Relaxed structures from a DFT study of these cases:
- C on Si's site with added H near the interface of HfO2/SiO2 on Si0.75Ge0.25(001) strained to Si
- C on Si's site near the interface of HfO2/SiO2 on Si0.75Ge0.25(001) strained to Si

They can include metastable forms and reference structures, such as a clean host or a free molecule. Learned potentials proposed many of the starting structures, and made any amorphous part.

A periodic cell (Ge22H5Hf33O130Si100, charge -1), relaxed in r2SCAN:
290
Lattice="10.8885 0 0 0 10.8885 0 1.0626 -0.3853 38.1647" pbc="T T T"
O 2.842 2.765 0.053
O 8.312 8.13 0.102
Si 4.049 3.862 0.231
Si 9.474 9.268 0.208
Si 1.597 1.748 0.334
Si 2.003 7.062 0.299
Si 4.069 9.39 0.284
Si 7.203 6.982 0.407
Si 7.502 1.799 0.491
Si 9.14 3.569 0.486
Si 0.251 8.142 1.499
Si 8.51 0.049 1.64
Ge 2.825 0.055 1.55
Si 5.673 2.762 1.605
Si 3.066 5.506 1.642
Ge 5.587 8.184 1.633
Ge 8.304 5.39 1.732
Ge 0.067 2.755 1.766
Si 4.302 1.365 2.95
Ge 1.558 4.208 3.005
Si 9.822 6.787 2.953
Si 1.525 9.514 2.982
Ge 7.009 9.626 2.975
Si 6.916 4.079 3.124
Si 4.324 6.815 3.112
Si 9.767 1.291 3.177
Ge 8.41 8.163 4.317
Si 5.583 0.013 4.403
Ge 2.936 2.732 4.363
Si 8.349 2.713 4.429
Si 0.198 5.502 4.442
Si 2.938 8.229 4.396
Si 5.648 5.466 4.486
Si 0.259 10.841 4.474
Si 6.965 1.366 5.74
Si 1.567 6.864 5.743
Si 1.6 1.355 5.812
Si 4.261 4.112 5.785
Si 9.734 4.091 5.798
Si 7.071 6.804 5.759
Si 9.733 9.516 5.774
Si 4.363 9.469 5.853
Si 2.992 0.019 7.144
Ge 8.352 0.02 7.131
Ge 5.611 2.717 7.144
Si 0.216 2.724 7.153
Ge 2.889 5.485 7.156
Si 8.393 5.488 7.177
Ge 11.068 8.147 7.17
Si 5.859 7.997 7.359
H 6.877 7.008 8.288
Si 9.738 1.374 8.525
Si 1.536 4.105 8.547
Ge 6.988 4.128 8.54
Ge 1.564 9.585 8.533
Si 4.275 1.377 8.579
Si 4.268 6.798 8.58
Si 9.71 6.81 8.599
Si 7.027 9.592 8.6
Si 11.028 0.002 9.914
Si 5.679 0.061 9.94
Ge 8.348 2.701 9.942
Si 2.943 2.8 9.902
Si 11.09 5.458 9.942
Si 8.356 8.197 9.944
Si 5.617 5.464 9.952
Ge 2.931 8.183 9.958
Si 1.546 1.399 11.131
Si 9.693 4.119 11.277
Si 1.548 6.809 11.339
Si 6.975 6.837 11.279
Si 4.365 9.566 11.28
Si 6.997 1.355 11.41
Si 4.31 4.108 11.372
Si 9.694 9.537 11.367
Ge 2.952 0.108 12.511
Ge 11.048 2.665 12.543
Si 2.97 5.53 12.708
Ge 8.324 5.484 12.689
Ge 5.674 8.193 12.747
Si 11.092 8.184 12.701
Si 8.336 -0.019 12.804
Si 5.654 2.731 12.781
Ge 1.552 4.073 13.893
Si 1.645 9.597 13.889
Si 4.282 1.326 14.087
Si 9.763 1.326 14.073
Si 9.733 6.849 14.088
Si 6.981 4.109 14.166
Si 4.229 6.911 14.189
Ge 7.027 9.528 14.351
Si 2.633 2.5 15.234
Si 10.908 5.213 15.242
Si 0.541 0.18 15.306
Si 8.707 2.977 15.326
Si 5.836 5.762 15.45
Si 3.255 8.767 15.363
Si 5.048 10.414 15.414
Si 8.239 7.836 15.629
O 1.563 1.377 15.77
O 9.81 4.104 15.833
O 7.049 6.757 15.919
H 0.787 5.823 16.351
O 3.067 3.3 16.587
O 8.163 2.202 16.669
O 11.179 10.248 16.721
H 5.283 -0.044 16.825
O 2.466 8.642 16.841
O 5.112 5.398 16.875
O 8.889 8.077 17.135
Si 1.266 9.359 17.682
Si 2.591 3.377 18.124
O 6.465 3.544 18.091
Si 7.854 2.714 18.166
O 1.064 3.967 18.247
O 10.024 5.907 18.181
Si 5.304 4.652 18.279
Si 9.778 7.499 18.363
O 11.209 8.251 18.398
O 9.22 3.461 18.676
O 2.683 1.902 18.761
O 3.818 4.22 18.807
Si 10.498 4.483 18.81
O 1.951 10.258 18.85
O 7.459 1.488 19.124
O 5.933 5.584 19.456
Si 2.058 0.751 19.683
O 8.996 7.736 19.802
O 11.445 1.274 20.055
O 6.662 10.066 20.148
Si 7.527 0.542 20.413
O 10.726 4.725 20.387
O 9.12 0.245 20.621
O 2.916 0.564 21.04
Si 6.377 5.184 20.961
Si 10.385 1.026 21.221
O 7.822 4.529 21.242
Si 9.189 7.984 21.392
Hf 5.993 8.789 21.468
O 5.277 4.149 21.596
O 6.374 6.652 21.677
O 7.062 1.211 21.804
O 3.243 5.75 21.825
O 10.354 8.948 21.766
Hf 9.711 4.456 21.984
O 10.024 2.408 22.069
O 4.142 8.222 22.05
O 9.317 6.573 22.248
O 7.846 8.561 22.222
O 2.842 3.134 22.328
Si 3.881 4.356 22.349
O 1.542 7.689 22.315
O 11.046 0.275 22.501
Si 3.005 7.176 22.532
O 5.389 10.265 22.735
Hf 3.138 1.024 22.945
O 11.284 4.805 23.308
Hf 0.687 9.227 23.291
Hf 7.574 6.624 23.494
O 2.58 9.945 23.454
Hf 6.571 0.84 23.69
O 4.894 1.946 23.741
O 1.585 1.805 23.898
O 3.833 4.59 24.008
O 6.461 4.995 23.979
Hf 10.429 1.531 24.12
O 8.851 4.854 24.116
O 8.401 1.969 24.167
O 3.338 7.196 24.208
O 5.872 7.603 24.207
Hf 1.838 3.819 24.333
Hf 4.434 9.182 24.285
O 11.455 7.819 24.824
Hf 10.422 6.023 24.892
O 8.722 7.443 24.949
O 10.627 10.591 24.895
O 6.215 10.136 25.049
Hf 5.032 5.91 25.144
O 3.712 0.325 25.22
Hf 7.495 3.595 25.171
O 10.993 3.063 25.419
O 1.372 5.47 25.626
O 6.573 1.66 25.703
Hf 4.534 2.185 25.879
O 2.711 3 26.058
O 5.58 3.999 26.089
Hf 2.15 7.305 26.17
O 3.71 8.761 26.189
O 6.694 6.258 26.482
O 3.752 6.01 26.666
O 8.595 9.758 26.682
O 9.784 5.985 26.768
Hf 6.81 -0.256 26.915
Hf 8.291 7.574 26.943
O 1.449 0.762 27.004
O 1.275 9.107 27.028
Hf 10.515 10.406 26.951
O 7.99 3.745 27.062
Hf 3.014 10.461 27.065
O 9.918 1.439 27.191
Hf 0.934 2.701 27.318
O 4.687 0.876 27.51
O 6.484 8.805 27.712
Hf 6.504 4.902 28.051
O 1.943 6.894 28.23
O 9.966 7.935 28.178
O 7.261 1.122 28.347
O 10.384 3.902 28.356
Hf 8.872 2.483 28.536
O 2.235 3.779 28.475
O 4.899 3.657 28.611
Hf 3.374 5.458 28.653
O 8.016 6.161 28.705
Hf 9.949 5.841 28.912
O 5.219 6.376 29.003
O 2.764 9.712 29.027
O 10.613 10.322 29.031
Hf 0.827 8.498 29.139
Hf 5.593 1.868 29.364
O 0.919 1.855 29.498
Hf 5.756 8.316 29.546
O 7.295 3.458 29.558
O 5.407 10.477 29.819
O 3.721 1.496 30.046
O 11.065 6.921 30.266
O 9.275 1.87 30.427
Hf 2.349 2.957 30.358
O 2.899 5.097 30.535
O 7.373 8.188 30.518
Hf 10.894 0.477 30.743
Hf 3.604 10.353 30.68
O 9.531 4.657 30.884
O 4.393 8.458 31.039
O 0.906 9.347 31.044
O 5.84 2.498 31.39
Hf 7.922 3.233 31.554
O 1.939 0.843 31.752
O 1.043 3.674 31.804
Si 10.565 4.491 32.108
Si 7.702 8.387 32.089
O 3.491 3.364 32.225
O 7.061 4.919 32.216
O 9.163 7.824 32.347
Hf 11.156 7.857 32.308
O 9.87 0.081 32.427
O 2.383 7.198 32.411
O 7.455 9.936 32.454
Hf 2.504 5.169 32.62
Si 4.823 2.587 32.67
O 7.792 1.686 32.768
O 11.225 5.799 32.775
O 3.199 9.822 32.849
O 6.489 7.577 32.903
O 4.255 1.097 33.02
Si 8.396 0.23 33.073
Si 2.739 0.462 33.144
O 4.713 5.929 33.087
Hf 4.042 7.936 33.121
O 9.736 3.573 33.198
Si 6.363 5.923 33.24
O 5.434 3.305 33.998
O 11.179 8.716 34.085
O 1.913 0.766 34.457
O 2.432 5.178 34.573
O 7.174 5.823 34.648
O 8.245 0.047 34.691
Si 9.964 3.418 34.87
O 3.401 7.589 34.964
O 11.495 2.87 35.186
O 8.768 2.488 35.389
O 9.624 4.901 35.398
O 9.244 7.455 35.375
O 3.475 2.53 35.455
Si 5.103 2.785 35.533
Si 10.74 8.128 35.522
Si 1.944 1.949 35.584
Si 8.476 6.047 35.614
Si 2.424 6.428 35.603
Si 7.791 1.22 35.711
O 6.179 1.546 35.651
O 11.802 6.955 35.853
O 5.439 3.781 36.774
O 10.809 9.198 36.764
O 1.851 1.262 37.04
O 2.832 5.857 37.064
O 7.863 5.971 37.108
O 8.126 0.755 37.205
H 5.78 9.583 37.239
H 10.693 3.606 37.323
O 4.027 7.901 37.951

A periodic cell (Ge22H5Hf33O130Si100, charge -1), relaxed in r2SCAN:
290
Lattice="10.8885 0 0 0 10.8885 0 1.0626 -0.3853 38.1647" pbc="T T T"
O 2.838 2.768 0.049
O 8.309 8.133 0.09
Si 4.04 3.87 0.224
Si 9.467 9.275 0.21
Si 1.59 1.753 0.33
Si 1.98 7.064 0.3
Si 4.058 9.389 0.273
Si 7.201 6.987 0.406
Si 7.495 1.797 0.492
Si 9.133 3.57 0.483
Ge 2.817 0.055 1.539
Si 0.228 8.139 1.509
Si 8.492 0.043 1.647
Si 5.67 2.778 1.598
Si 3.052 5.509 1.634
Ge 5.59 8.205 1.624
Ge 8.317 5.402 1.728
Ge 0.059 2.755 1.763
Si 4.286 1.381 2.928
Ge 1.55 4.209 2.997
Si 9.775 6.825 2.991
Si 1.505 9.527 2.973
Ge 7.04 9.582 3.009
Si 6.918 4.098 3.113
Si 4.325 6.822 3.085
Si 9.756 1.291 3.174
Si 5.619 0.057 4.352
Ge 2.908 2.715 4.359
Si 8.344 2.725 4.425
Si 0.201 5.524 4.418
Si 2.911 8.214 4.368
Si 5.604 5.448 4.46
Ge 8.268 8.025 4.451
Si 0.22 10.82 4.48
Si 9.684 9.472 5.742
Si 1.554 1.354 5.802
Si 6.973 1.375 5.752
Si 4.235 4.094 5.76
Si 9.757 4.102 5.77
Si 1.559 6.865 5.753
Si 4.267 9.607 5.753
Si 6.793 6.614 6.081
Ge 8.365 0.006 7.122
Ge 5.616 2.738 7.136
Ge 2.908 5.494 7.145
H 5.873 5.752 7.121
Si 2.949 0.065 7.166
Si 0.21 2.74 7.157
Si 8.467 5.437 7.205
Ge 11.06 8.168 7.16
Si 5.605 8.298 7.186
Si 9.741 1.368 8.523
Si 1.547 4.121 8.542
Si 4.34 6.824 8.515
Ge 1.575 9.563 8.544
Si 4.297 1.386 8.579
Ge 7.023 4.106 8.553
Si 9.745 6.806 8.605
Si 7.007 9.575 8.567
Si 5.685 0.044 9.946
Si 11.042 0.002 9.905
Si 2.951 2.806 9.897
Si 5.644 5.474 9.931
Ge 2.96 8.149 9.948
Si 8.355 8.19 9.934
Ge 8.357 2.671 9.964
Si 11.102 5.453 9.961
Si 1.554 1.403 11.128
Si 9.7 4.107 11.282
Si 1.559 6.813 11.343
Si 6.983 6.833 11.287
Si 9.692 9.547 11.349
Si 4.359 9.558 11.278
Si 6.999 1.339 11.419
Si 4.316 4.128 11.354
Ge 2.955 0.109 12.506
Ge 11.061 2.665 12.549
Si 2.978 5.537 12.709
Ge 8.334 5.477 12.689
Ge 5.677 8.197 12.746
Si 11.087 8.185 12.688
Si 8.335 -0.029 12.81
Si 5.658 2.739 12.766
Ge 1.567 4.073 13.895
Si 1.641 9.6 13.88
Si 4.285 1.332 14.076
Si 9.77 1.321 14.07
Si 9.738 6.848 14.085
Si 6.984 4.107 14.162
Si 4.239 6.912 14.19
Ge 7.032 9.519 14.358
Si 2.641 2.498 15.236
Si 10.916 5.211 15.237
Si 0.546 0.18 15.307
Si 8.711 2.973 15.321
Si 3.257 8.77 15.354
Si 5.051 10.419 15.403
Si 5.841 5.758 15.451
Si 8.245 7.828 15.631
O 1.57 1.375 15.768
O 9.817 4.102 15.821
O 7.061 6.744 15.923
H 0.79 5.821 16.349
O 3.076 3.293 16.591
O 8.168 2.202 16.666
O 11.183 10.248 16.72
H 5.28 -0.036 16.814
O 2.472 8.646 16.833
O 5.114 5.395 16.874
O 8.897 8.074 17.134
Si 1.272 9.359 17.68
Si 2.598 3.374 18.127
O 6.473 3.544 18.087
Si 7.86 2.713 18.163
O 1.071 3.965 18.246
O 10.031 5.904 18.179
Si 5.31 4.651 18.279
Si 9.786 7.496 18.363
O 11.218 8.247 18.394
O 9.227 3.458 18.672
O 2.688 1.899 18.764
O 3.825 4.217 18.808
Si 10.505 4.481 18.809
O 1.956 10.256 18.848
O 7.463 1.487 19.121
O 5.939 5.584 19.454
Si 2.062 0.748 19.685
O 9.003 7.735 19.8
O 0.56 1.271 20.054
O 6.664 10.066 20.146
Si 7.53 0.542 20.412
O 10.731 4.723 20.387
O 9.122 0.245 20.62
O 2.918 0.56 21.042
Si 6.381 5.184 20.96
Si 10.388 1.026 21.22
O 7.826 4.529 21.24
Si 9.193 7.984 21.391
Hf 5.996 8.79 21.468
O 5.28 4.151 21.595
O 6.377 6.653 21.675
O 7.064 1.212 21.801
O 3.245 5.75 21.823
O 10.358 8.949 21.762
Hf 9.714 4.457 21.984
O 4.144 8.223 22.046
O 10.027 2.409 22.067
O 9.321 6.573 22.246
O 7.85 8.562 22.219
O 2.846 3.133 22.325
Si 3.883 4.357 22.348
O 1.544 7.689 22.314
O 11.048 0.275 22.501
Si 3.008 7.177 22.53
O 5.391 10.266 22.734
Hf 3.14 1.024 22.946
O 11.287 4.806 23.307
Hf 0.689 9.227 23.29
Hf 7.577 6.625 23.492
O 2.583 9.945 23.453
Hf 6.573 0.842 23.689
O 4.897 1.948 23.74
O 1.587 1.806 23.897
O 3.835 4.591 24.007
O 6.464 4.997 23.977
Hf 10.43 1.532 24.12
O 8.854 4.855 24.114
O 8.403 1.97 24.165
O 3.341 7.197 24.206
O 5.875 7.605 24.203
Hf 1.841 3.82 24.333
Hf 4.436 9.184 24.284
O 11.457 7.82 24.823
Hf 10.424 6.024 24.892
O 8.724 7.444 24.947
O 10.629 10.591 24.894
O 6.216 10.139 25.048
Hf 5.034 5.912 25.141
O 3.713 0.327 25.217
Hf 7.497 3.596 25.169
O 10.994 3.064 25.418
O 1.374 5.471 25.626
O 6.575 1.662 25.702
Hf 4.536 2.187 25.878
O 2.713 3.001 26.058
O 5.582 4.001 26.086
Hf 2.152 7.307 26.17
O 3.711 8.763 26.188
O 6.694 6.261 26.48
O 3.754 6.012 26.664
O 8.596 9.76 26.681
O 9.785 5.986 26.766
Hf 6.812 -0.254 26.914
Hf 8.292 7.576 26.942
Hf 10.515 10.408 26.95
O 1.45 0.764 27.002
O 1.276 9.109 27.027
O 7.991 3.748 27.06
Hf 3.014 10.462 27.064
O 9.917 1.441 27.188
Hf 0.934 2.703 27.317
O 4.688 0.877 27.508
O 6.484 8.808 27.711
Hf 6.505 4.904 28.048
O 1.945 6.896 28.229
O 9.967 7.937 28.176
O 7.261 1.124 28.346
O 10.384 3.904 28.355
Hf 8.872 2.485 28.535
O 2.235 3.781 28.473
O 4.9 3.659 28.607
Hf 3.375 5.46 28.651
O 8.017 6.164 28.702
Hf 9.949 5.843 28.911
O 5.22 6.378 29.002
O 2.764 9.716 29.026
O 10.613 10.324 29.03
Hf 0.827 8.5 29.138
Hf 5.593 1.871 29.363
O 0.917 1.857 29.495
Hf 5.754 8.319 29.544
O 7.294 3.461 29.556
O 5.408 10.481 29.818
O 3.72 1.5 30.043
O 11.065 6.923 30.264
O 9.275 1.873 30.425
Hf 2.347 2.96 30.356
O 2.9 5.099 30.533
O 7.371 8.19 30.516
Hf 10.893 0.479 30.742
Hf 3.604 10.357 30.68
O 9.529 4.662 30.882
O 4.392 8.462 31.038
O 0.903 9.35 31.043
O 5.837 2.502 31.387
Hf 7.92 3.238 31.553
O 1.937 0.846 31.748
O 1.04 3.677 31.8
Si 10.562 4.495 32.106
Si 7.699 8.389 32.087
O 3.486 3.366 32.224
O 7.058 4.923 32.214
O 9.16 7.825 32.345
Hf 11.153 7.86 32.309
O 9.868 0.085 32.425
O 2.38 7.201 32.409
O 7.453 9.938 32.453
Hf 2.5 5.172 32.618
Si 4.82 2.59 32.667
O 7.788 1.689 32.763
O 11.222 5.802 32.773
O 3.196 9.825 32.847
O 6.485 7.579 32.901
O 4.253 1.098 33.014
Si 8.393 0.233 33.072
Si 2.736 0.465 33.142
O 4.709 5.932 33.085
Hf 4.038 7.939 33.121
O 9.731 3.578 33.195
Si 6.36 5.926 33.239
O 5.431 3.308 33.994
O 11.172 8.723 34.084
O 1.908 0.771 34.453
O 2.427 5.182 34.57
O 7.169 5.826 34.647
O 8.241 0.051 34.689
Si 9.958 3.423 34.868
O 3.395 7.591 34.963
O 11.49 2.874 35.18
O 3.47 2.534 35.449
O 8.762 2.492 35.385
O 9.619 4.905 35.395
O 9.237 7.461 35.373
Si 5.098 2.789 35.529
Si 10.733 8.134 35.523
O 6.173 1.55 35.648
Si 1.938 1.955 35.579
Si 8.471 6.052 35.614
Si 2.416 6.431 35.602
Si 7.786 1.224 35.71
O 11.794 6.959 35.846
O 5.432 3.788 36.768
O 10.806 9.204 36.765
O 1.845 1.268 37.035
O 2.817 5.859 37.063
O 7.857 5.974 37.108
O 8.118 0.758 37.203
H 5.752 9.582 37.22
H 10.689 3.592 37.317
O 4.012 7.897 37.955

A periodic cell (Ge22H5Hf33O130Si100, net moment 1 μB), relaxed in r2SCAN:
290
Lattice="10.8885 0 0 0 10.8885 0 1.0626 -0.3853 38.1647" pbc="T T T"
O 2.844 2.766 0.079
O 8.334 8.122 0.128
Si 4.062 3.85 0.218
Si 9.496 9.261 0.194
Si 1.602 1.743 0.327
Si 2.049 7.062 0.272
Si 4.103 9.395 0.283
Si 7.222 6.972 0.398
Si 7.517 1.772 0.469
Si 9.153 3.55 0.474
Ge 2.835 0.048 1.542
Si 0.292 8.135 1.461
Si 8.531 0.036 1.636
Si 5.687 2.735 1.577
Si 3.092 5.503 1.635
Ge 5.611 8.176 1.632
Ge 8.319 5.373 1.718
Ge 0.076 2.746 1.767
Si 4.306 1.365 2.938
Si 9.869 6.773 2.902
Ge 1.576 4.205 2.992
Si 1.526 9.516 2.97
Ge 7.033 9.604 2.975
Si 6.923 4.051 3.094
Si 4.35 6.81 3.11
Si 9.775 1.283 3.176
Ge 8.495 8.159 4.273
Si 5.625 0.038 4.379
Ge 2.942 2.732 4.361
Si 8.352 2.705 4.422
Si 0.215 5.501 4.425
Si 2.916 8.197 4.372
Si 5.651 5.414 4.461
Si 0.264 10.84 4.476
Si 7.299 6.588 5.581
Si 1.579 1.379 5.813
Si 6.975 1.375 5.757
Si 4.261 4.106 5.796
Si 9.761 4.071 5.771
Si 1.562 6.857 5.755
Si 9.745 9.516 5.782
Si 4.225 9.61 5.766
H 6.418 7.573 6.505
Ge 8.344 0.003 7.136
Si 2.939 0.073 7.184
Si 0.21 2.728 7.161
Ge 5.607 2.719 7.155
Si 8.47 5.415 7.183
Ge 2.898 5.489 7.163
Ge 11.07 8.152 7.179
Si 5.379 8.466 7.428
Si 9.717 1.381 8.531
Ge 6.981 4.138 8.545
Si 4.277 1.389 8.604
Si 1.526 4.121 8.555
Si 4.234 6.83 8.615
Si 9.71 6.818 8.604
Ge 1.552 9.584 8.559
Si 6.994 9.619 8.634
Si 11.012 0.018 9.922
Si 2.93 2.816 9.911
Si 5.67 0.084 9.991
Ge 8.336 2.715 9.959
Si 5.617 5.491 9.957
Si 11.075 5.465 9.961
Ge 2.903 8.194 10.015
Si 8.338 8.198 9.952
Si 1.533 1.414 11.142
Si 9.681 4.129 11.294
Si 6.965 6.85 11.305
Si 4.351 9.581 11.312
Si 6.978 1.392 11.442
Si 4.286 4.139 11.372
Si 1.507 6.823 11.372
Si 9.666 9.564 11.367
Ge 2.932 0.126 12.527
Ge 11.036 2.675 12.558
Ge 8.312 5.49 12.708
Si 2.947 5.553 12.722
Si 11.049 8.202 12.716
Si 8.311 0 12.818
Si 5.633 2.772 12.797
Ge 5.661 8.209 12.77
Ge 1.539 4.086 13.904
Si 1.616 9.615 13.893
Si 9.748 1.336 14.083
Si 4.261 1.351 14.094
Si 9.706 6.863 14.108
Si 6.962 4.133 14.192
Si 4.211 6.926 14.203
Ge 7.012 9.545 14.371
Si 0.521 0.192 15.323
Si 2.615 2.516 15.252
Si 8.689 2.984 15.339
Si 10.895 5.227 15.253
Si 3.231 8.784 15.366
Si 5.027 10.435 15.418
Si 5.811 5.781 15.475
Si 8.221 7.851 15.654
O 1.545 1.39 15.77
O 9.797 4.113 15.823
O 7.017 6.788 15.927
H 0.78 5.837 16.355
O 3.052 3.317 16.594
O 8.153 2.202 16.672
O 11.162 10.254 16.727
H 5.263 -0.021 16.826
O 2.446 8.652 16.835
O 5.084 5.416 16.89
O 8.878 8.088 17.145
Si 1.251 9.367 17.695
Si 2.577 3.384 18.138
O 6.452 3.554 18.062
Si 7.838 2.72 18.172
O 1.049 3.974 18.243
O 10.013 5.911 18.171
Si 5.292 4.657 18.292
Si 9.767 7.5 18.378
O 11.199 8.253 18.398
O 9.207 3.469 18.666
O 2.672 1.903 18.753
O 3.807 4.224 18.816
Si 10.484 4.49 18.817
O 1.946 10.265 18.848
O 7.433 1.5 19.128
O 5.934 5.583 19.459
Si 2.054 0.757 19.692
O 8.983 7.734 19.807
O 11.442 1.28 20.056
O 6.657 10.067 20.144
Si 7.52 0.544 20.415
O 10.715 4.736 20.388
O 9.116 0.255 20.599
O 2.918 0.566 21.039
Si 6.378 5.187 20.969
Si 10.377 1.03 21.219
O 7.822 4.528 21.237
Si 9.184 7.987 21.399
Hf 5.991 8.795 21.474
O 5.277 4.151 21.596
O 6.378 6.657 21.677
O 7.064 1.208 21.807
O 3.242 5.749 21.822
O 10.357 8.949 21.75
Hf 9.706 4.458 21.994
O 4.141 8.222 22.044
O 10.018 2.412 22.065
O 7.846 8.57 22.227
O 2.844 3.132 22.326
Si 3.88 4.357 22.35
O 9.313 6.576 22.25
O 1.541 7.689 22.309
O 11.032 0.274 22.498
Si 3.004 7.176 22.529
O 5.381 10.271 22.736
Hf 3.142 1.024 22.949
O 11.284 4.806 23.306
Hf 0.685 9.226 23.286
Hf 7.572 6.63 23.5
O 2.576 9.946 23.45
Hf 6.57 0.84 23.695
O 4.896 1.95 23.745
O 1.583 1.802 23.893
O 3.831 4.592 24.008
O 6.462 4.998 23.976
Hf 10.427 1.529 24.12
O 8.851 4.855 24.113
O 8.4 1.971 24.166
O 3.337 7.197 24.205
O 5.87 7.606 24.206
Hf 1.838 3.817 24.331
Hf 4.43 9.184 24.286
O 11.456 7.818 24.819
Hf 10.423 6.022 24.892
O 10.628 10.589 24.892
O 8.725 7.444 24.951
O 6.215 10.135 25.048
Hf 5.031 5.911 25.142
O 3.711 0.324 25.216
Hf 7.495 3.595 25.17
O 10.992 3.063 25.417
O 1.373 5.469 25.625
O 6.573 1.658 25.706
Hf 4.535 2.186 25.881
O 2.71 2.998 26.056
O 5.58 3.999 26.087
Hf 2.149 7.304 26.166
O 3.71 8.759 26.189
O 6.696 6.255 26.479
O 3.752 6.01 26.665
O 8.597 9.755 26.682
O 9.785 5.98 26.767
Hf 6.811 -0.261 26.914
Hf 8.292 7.572 26.944
Hf 10.515 10.405 26.946
O 1.45 0.761 27.004
O 1.274 9.104 27.026
O 7.99 3.741 27.061
Hf 3.014 10.459 27.062
O 9.919 1.438 27.186
Hf 0.934 2.7 27.313
O 4.686 0.872 27.51
O 6.488 8.797 27.71
Hf 6.504 4.898 28.047
O 1.938 6.888 28.228
O 9.966 7.929 28.179
O 7.262 1.115 28.347
O 10.385 3.897 28.357
Hf 8.871 2.478 28.531
O 2.236 3.775 28.474
O 4.9 3.648 28.607
Hf 3.372 5.456 28.648
O 8.017 6.154 28.705
Hf 9.949 5.837 28.907
O 5.218 6.369 29.001
O 2.765 9.704 29.022
O 10.614 10.318 29.029
Hf 0.828 8.495 29.133
Hf 5.594 1.862 29.358
O 0.921 1.85 29.5
Hf 5.761 8.308 29.541
O 7.294 3.452 29.557
O 5.407 10.464 29.812
O 3.725 1.488 30.05
O 11.064 6.918 30.269
O 9.274 1.864 30.426
Hf 2.354 2.95 30.354
O 2.904 5.092 30.535
O 7.378 8.177 30.517
Hf 10.896 0.473 30.737
Hf 3.604 10.343 30.673
O 9.532 4.649 30.89
O 4.397 8.449 31.038
O 0.915 9.343 31.041
O 5.846 2.486 31.39
Hf 7.924 3.225 31.546
O 1.942 0.839 31.755
O 1.05 3.67 31.803
Si 10.571 4.484 32.108
Si 7.705 8.384 32.085
O 3.497 3.359 32.226
O 7.069 4.911 32.221
Hf 11.159 7.849 32.293
O 9.875 0.072 32.425
O 2.388 7.191 32.408
O 9.167 7.827 32.356
O 7.453 9.935 32.446
Hf 2.507 5.164 32.61
Si 4.828 2.58 32.666
O 7.801 1.686 32.778
O 11.228 5.794 32.776
O 3.208 9.817 32.849
O 6.495 7.573 32.904
O 4.259 1.095 33.035
Si 8.4 0.224 33.063
Si 2.745 0.455 33.141
O 4.72 5.923 33.09
Hf 4.05 7.93 33.107
O 9.75 3.566 33.206
Si 6.369 5.919 33.237
O 5.441 3.296 33.998
O 11.2 8.698 34.085
O 1.923 0.757 34.461
O 2.433 5.169 34.571
O 7.183 5.819 34.649
O 8.252 0.032 34.684
Si 9.975 3.409 34.867
O 3.41 7.587 34.962
O 11.505 2.863 35.2
O 8.787 2.474 35.403
O 9.63 4.886 35.414
O 9.261 7.444 35.388
O 3.487 2.519 35.475
Si 5.114 2.773 35.525
Si 10.759 8.114 35.515
Si 1.953 1.942 35.579
Si 8.486 6.038 35.606
Si 2.439 6.422 35.59
Si 7.805 1.205 35.699
O 6.193 1.54 35.663
O 11.821 6.951 35.883
O 5.449 3.77 36.775
O 10.815 9.193 36.76
O 1.857 1.254 37.044
O 2.869 5.85 37.053
O 7.87 5.971 37.108
O 8.144 0.724 37.194
H 10.723 3.596 37.324
H 5.833 9.606 37.26
O 4.084 7.895 37.937
